Relaxed structures: P63mc AlN(11-20) on Cmce BaSiN2(010)

3 cells of AlN(11-20) on 2 of BaSiN2(010), with [1-100] along [100]; the film is strained by +4.2% and +1.6% in the plane and −1.3% along its normal. The learned potential PET-MAD placed the film on the substrate, for up to three pairs of terminations. DFT then relaxed up to 6 Å on each side of the interface, with the rest of the substrate held and the rest of the film rigid, and the same atoms of each slab alone.

The interface (72 Al, 32 Ba, 136 N and 32 Si atoms), relaxed in r2SCAN+rVV10:
272
Lattice="5.5994 0 0 0 15.1482 0 0 0 53.76" pbc="T T F"
Ba 2.805 0.371 6.737
Ba 0.004 3.434 6.73
Ba 2.805 7.945 6.737
Ba 0.004 11.008 6.73
N 0 0.67 7.445
N 2.801 3.132 7.446
N 0 8.244 7.445
N 2.801 10.707 7.446
N 1.401 5.685 7.532
N 4.201 5.689 7.529
N 1.401 13.259 7.532
N 4.201 13.263 7.529
Si 2.802 4.818 8.011
Si 0.002 6.558 8.01
Si 2.802 12.392 8.011
Si 0.002 14.132 8.01
Si 0.003 1.087 9.171
Si 2.803 2.716 9.173
Si 0.003 8.661 9.171
Si 2.803 10.29 9.173
N 1.403 1.901 9.734
N 4.201 1.9 9.735
N 2.803 4.391 9.744
N 0.002 6.987 9.741
N 1.403 9.476 9.734
N 4.201 9.474 9.735
N 2.803 11.966 9.744
N 0.002 14.561 9.741
Ba 0.001 4.317 10.467
Ba 2.803 7.06 10.464
Ba 0.001 11.891 10.467
Ba 2.803 14.634 10.464
Ba 0 0.492 12.413
Ba 2.8 3.295 12.413
Ba 0 8.066 12.413
Ba 2.8 10.869 12.413
N 2.8 0.611 13.129
N 0 3.176 13.129
N 2.8 8.185 13.129
N 0 10.75 13.129
N 1.4 5.681 13.178
N 4.2 5.681 13.178
N 1.4 13.255 13.178
N 4.2 13.255 13.178
Si 0 4.85 13.723
Si 2.8 6.511 13.723
Si 0 12.424 13.723
Si 2.8 14.085 13.723
Si 2.8 1.063 14.844
Si 0 2.724 14.844
Si 2.8 8.637 14.844
Si 0 10.298 14.844
N 1.4 1.894 15.389
N 4.2 1.894 15.389
N 0 4.398 15.438
N 2.8 6.963 15.438
N 1.4 9.468 15.389
N 4.2 9.468 15.389
N 0 11.972 15.438
N 2.8 14.537 15.438
Ba 2.8 4.279 16.154
Ba 0 7.082 16.154
Ba 2.8 11.853 16.154
Ba 0 14.656 16.154
Ba 2.8 0.492 18.098
Ba 0 3.295 18.098
Ba 2.8 8.066 18.098
Ba 0 10.869 18.098
N 0 0.611 18.814
N 2.8 3.176 18.814
N 0 8.185 18.814
N 2.8 10.75 18.814
N 1.4 5.681 18.864
N 4.2 5.681 18.864
N 1.4 13.255 18.864
N 4.2 13.255 18.864
Si 2.8 4.85 19.409
Si 0 6.511 19.409
Si 2.8 12.424 19.409
Si 0 14.085 19.409
Si 0 1.063 20.529
Si 2.8 2.724 20.529
Si 0 8.637 20.529
Si 2.8 10.298 20.529
N 1.4 1.894 21.074
N 4.2 1.894 21.074
N 2.8 4.398 21.124
N 0 6.963 21.124
N 1.4 9.468 21.074
N 4.2 9.468 21.074
N 2.8 11.972 21.124
N 0 14.537 21.124
Ba 0 4.279 21.84
Ba 2.8 7.082 21.84
Ba 0 11.853 21.84
Ba 2.8 14.656 21.84
Ba 2.857 3.247 23.778
Ba 0.065 8.068 23.815
Ba 2.761 10.855 23.761
Ba 5.554 0.536 23.868
N 2.947 8.135 24.44
N 1.486 5.632 24.516
N 5.464 10.805 24.458
N 4.286 5.569 24.551
N 1.355 13.299 24.577
N 4.133 13.335 24.56
N 2.611 0.699 24.726
N 0.27 3.092 24.717
Si 2.892 6.474 25.035
Si 5.535 12.466 25.077
Si 0.113 4.799 25.154
Si 2.737 14.146 25.164
Si 2.801 8.583 26.179
Si 5.563 10.323 26.193
Si 2.842 1.038 26.481
Si 0.102 2.742 26.489
N 1.343 9.387 26.46
N 4.329 1.792 26.741
N 2.829 6.932 26.743
N 4.16 9.48 26.783
N 0.001 11.98 26.77
N 0.036 4.457 26.886
N 2.827 14.487 26.915
Ba 2.852 4.313 27.229
Ba 2.819 11.758 27.233
N 1.501 1.936 27.355
Ba 5.495 7.189 27.55
Ba 0.097 14.602 27.57
Al 1.822 1.86 29.461
N 1.68 0.044 29.81
N 3.51 2.591 29.811
N 1.93 5.153 29.857
N 3.781 7.654 29.853
Al 3.59 9.447 29.867
N 1.917 10.172 29.857
N 3.543 12.692 29.857
Al 2.158 6.913 30.038
Al 3.308 14.481 29.953
Al 3.498 4.316 30.193
Al 1.939 11.928 30.176
N 0.794 2.535 31.142
N 4.525 0.013 31.236
Al 4.559 1.937 31.183
Al 0.865 4.435 31.232
Al 4.704 7.011 31.318
N 0.928 7.607 31.28
Al 0.891 9.524 31.262
N 4.662 10.137 31.267
Al 4.584 12.059 31.279
Al 0.767 14.618 31.285
N 4.676 5.096 31.363
N 0.779 12.675 31.368
Al 1.777 1.957 32.725
N 1.772 0.026 32.827
N 3.635 2.541 32.812
N 1.84 5.052 32.836
N 3.681 7.599 32.847
Al 3.67 9.529 32.83
N 1.825 10.127 32.848
Al 3.606 14.58 32.837
Al 3.677 4.453 32.905
Al 1.849 6.978 32.866
Al 1.783 12.053 32.911
N 3.614 12.643 32.85
N 4.599 0.021 34.349
Al 4.593 1.945 34.339
N 0.837 2.535 34.327
Al 0.868 4.45 34.358
N 4.64 5.076 34.391
Al 4.62 6.996 34.379
N 0.852 7.596 34.358
Al 0.86 9.52 34.364
N 4.627 10.124 34.361
Al 4.594 12.049 34.369
N 0.818 12.661 34.394
Al 0.839 14.591 34.366
N 1.817 0.022 35.895
Al 1.802 1.947 35.893
N 3.638 2.546 35.893
Al 3.654 4.471 35.894
N 1.817 5.071 35.895
Al 1.802 6.996 35.893
N 3.638 7.595 35.893
Al 3.654 9.521 35.894
N 1.817 10.121 35.895
Al 1.802 12.046 35.893
N 3.638 12.645 35.893
Al 3.654 14.57 35.894
N 4.617 0.022 37.425
Al 4.602 1.947 37.423
N 0.838 2.546 37.423
Al 0.854 4.471 37.425
N 4.617 5.071 37.425
Al 4.602 6.996 37.423
N 0.838 7.595 37.423
Al 0.854 9.521 37.425
N 4.617 10.121 37.425
Al 4.602 12.046 37.423
N 0.838 12.645 37.423
Al 0.854 14.57 37.425
N 1.817 0.022 38.956
Al 1.802 1.947 38.954
N 3.638 2.546 38.954
Al 3.654 4.471 38.955
N 1.817 5.071 38.956
Al 1.802 6.996 38.954
N 3.638 7.595 38.954
Al 3.654 9.521 38.955
N 1.817 10.121 38.956
Al 1.802 12.046 38.954
N 3.638 12.645 38.954
Al 3.654 14.57 38.955
N 4.617 0.022 40.486
Al 4.602 1.947 40.484
N 0.838 2.546 40.484
Al 0.854 4.471 40.486
N 4.617 5.071 40.486
Al 4.602 6.996 40.484
N 0.838 7.595 40.484
Al 0.854 9.521 40.486
N 4.617 10.121 40.486
Al 4.602 12.046 40.484
N 0.838 12.645 40.484
Al 0.854 14.57 40.486
N 1.819 0.024 42.014
Al 1.803 1.947 42.011
N 3.635 2.549 42.012
Al 3.651 4.472 42.012
N 1.819 5.073 42.014
Al 1.803 6.996 42.011
N 3.635 7.598 42.012
Al 3.651 9.521 42.012
N 1.819 10.123 42.014
Al 1.803 12.046 42.011
N 3.635 12.648 42.012
Al 3.651 14.571 42.012
N 4.607 0.021 43.541
Al 4.604 1.95 43.52
N 0.847 2.545 43.54
Al 0.849 4.474 43.522
N 4.607 5.07 43.541
Al 4.604 6.999 43.52
N 0.847 7.595 43.54
Al 0.849 9.524 43.522
N 4.607 10.12 43.541
Al 4.604 12.049 43.52
N 0.847 12.644 43.54
Al 0.849 14.573 43.522
N 1.819 0.036 45.093
Al 1.814 1.96 45.124
N 3.634 2.561 45.091
Al 3.639 4.484 45.124
N 1.819 5.085 45.093
Al 1.814 7.009 45.124
N 3.634 7.61 45.091
Al 3.639 9.534 45.124
N 1.819 10.135 45.093
Al 1.814 12.058 45.124
N 3.634 12.66 45.091
Al 3.639 14.583 45.124
Al 4.787 1.854 46.377
Al 0.664 4.378 46.378
Al 4.787 6.903 46.377
Al 0.664 9.427 46.378
Al 4.787 11.953 46.377
Al 0.664 14.477 46.378
N 4.642 0.084 46.54
N 0.81 2.609 46.54
N 4.642 5.133 46.54
N 0.81 7.659 46.54
N 4.642 10.183 46.54
N 0.81 12.708 46.54

The strained slab of P63mc AlN(11-20) alone (72 Al and 72 N atoms), relaxed in r2SCAN+rVV10:
144
Lattice="5.5994 0 0 0 15.1482 0 0 0 30.24" pbc="T T F"
N 1.879 0.125 6.761
N 3.645 2.649 6.761
N 1.879 5.174 6.761
N 3.645 7.699 6.761
N 1.879 10.223 6.761
N 3.645 12.748 6.761
Al 2.019 1.898 6.923
Al 3.505 4.422 6.923
Al 2.019 6.947 6.923
Al 3.505 9.472 6.923
Al 2.019 11.996 6.923
Al 3.505 14.521 6.923
N 4.655 0.08 8.218
Al 4.647 2.003 8.181
N 0.869 2.605 8.218
Al 0.876 4.528 8.182
N 4.655 5.13 8.218
Al 4.648 7.053 8.181
N 0.869 7.654 8.218
Al 0.876 9.577 8.182
N 4.655 10.179 8.218
Al 4.648 12.102 8.181
N 0.869 12.704 8.218
Al 0.876 14.627 8.182
N 1.845 0.066 9.768
Al 1.839 1.993 9.781
N 3.68 2.59 9.767
Al 3.685 4.517 9.781
N 1.844 5.115 9.768
Al 1.839 7.042 9.781
N 3.68 7.639 9.767
Al 3.685 9.567 9.781
N 1.845 10.164 9.768
Al 1.839 12.092 9.781
N 3.68 12.688 9.767
Al 3.685 14.616 9.781
N 4.655 0.068 11.297
Al 4.637 1.992 11.292
N 0.87 2.594 11.297
Al 0.888 4.517 11.293
N 4.655 5.118 11.297
Al 4.637 7.041 11.292
N 0.87 7.643 11.297
Al 0.888 9.566 11.293
N 4.655 10.167 11.297
Al 4.637 12.09 11.292
N 0.87 12.692 11.297
Al 0.888 14.616 11.293
N 1.852 0.067 12.826
Al 1.837 1.992 12.824
N 3.673 2.591 12.824
Al 3.688 4.516 12.825
N 1.852 5.116 12.826
Al 1.837 7.041 12.824
N 3.673 7.64 12.824
Al 3.688 9.566 12.825
N 1.852 10.166 12.826
Al 1.837 12.091 12.824
N 3.673 12.69 12.824
Al 3.688 14.615 12.825
N 4.652 0.067 14.356
Al 4.636 1.992 14.355
N 0.873 2.591 14.354
Al 0.889 4.516 14.356
N 4.652 5.116 14.356
Al 4.636 7.041 14.355
N 0.873 7.64 14.354
Al 0.889 9.566 14.356
N 4.652 10.166 14.356
Al 4.636 12.091 14.355
N 0.873 12.69 14.354
Al 0.889 14.615 14.356
N 1.852 0.067 15.887
Al 1.837 1.992 15.885
N 3.673 2.591 15.885
Al 3.688 4.516 15.886
N 1.852 5.116 15.887
Al 1.837 7.041 15.885
N 3.673 7.64 15.885
Al 3.688 9.566 15.886
N 1.852 10.166 15.887
Al 1.837 12.091 15.885
N 3.673 12.69 15.885
Al 3.688 14.615 15.886
N 4.652 0.067 17.417
Al 4.636 1.992 17.416
N 0.873 2.591 17.416
Al 0.889 4.516 17.417
N 4.652 5.116 17.417
Al 4.636 7.041 17.416
N 0.873 7.64 17.416
Al 0.889 9.566 17.417
N 4.652 10.166 17.417
Al 4.636 12.091 17.416
N 0.873 12.69 17.416
Al 0.889 14.615 17.417
N 1.853 0.069 18.945
Al 1.838 1.992 18.942
N 3.67 2.594 18.943
Al 3.685 4.517 18.943
N 1.853 5.118 18.945
Al 1.838 7.041 18.942
N 3.67 7.643 18.943
Al 3.685 9.566 18.943
N 1.853 10.168 18.945
Al 1.838 12.091 18.942
N 3.67 12.693 18.943
Al 3.685 14.616 18.943
N 4.641 0.066 20.472
Al 4.638 1.995 20.451
N 0.882 2.59 20.471
Al 0.883 4.519 20.453
N 4.641 5.115 20.472
Al 4.638 7.044 20.451
N 0.882 7.64 20.471
Al 0.883 9.569 20.453
N 4.641 10.165 20.472
Al 4.638 12.094 20.451
N 0.882 12.689 20.471
Al 0.883 14.618 20.453
N 1.853 0.081 22.024
N 3.668 2.606 22.022
N 1.853 5.13 22.024
N 3.668 7.655 22.022
N 1.853 10.18 22.024
N 3.668 12.705 22.022
Al 1.849 2.005 22.055
Al 3.673 4.529 22.055
Al 1.849 7.054 22.055
Al 3.673 9.579 22.055
Al 1.849 12.103 22.055
Al 3.673 14.628 22.055
Al 4.822 1.899 23.308
Al 0.699 4.423 23.309
Al 4.822 6.948 23.308
Al 0.699 9.472 23.309
Al 4.822 11.998 23.308
Al 0.699 14.522 23.309
N 4.676 0.129 23.471
N 0.845 2.654 23.471
N 4.676 5.178 23.471
N 0.845 7.704 23.471
N 4.676 10.228 23.471
N 0.845 12.753 23.471
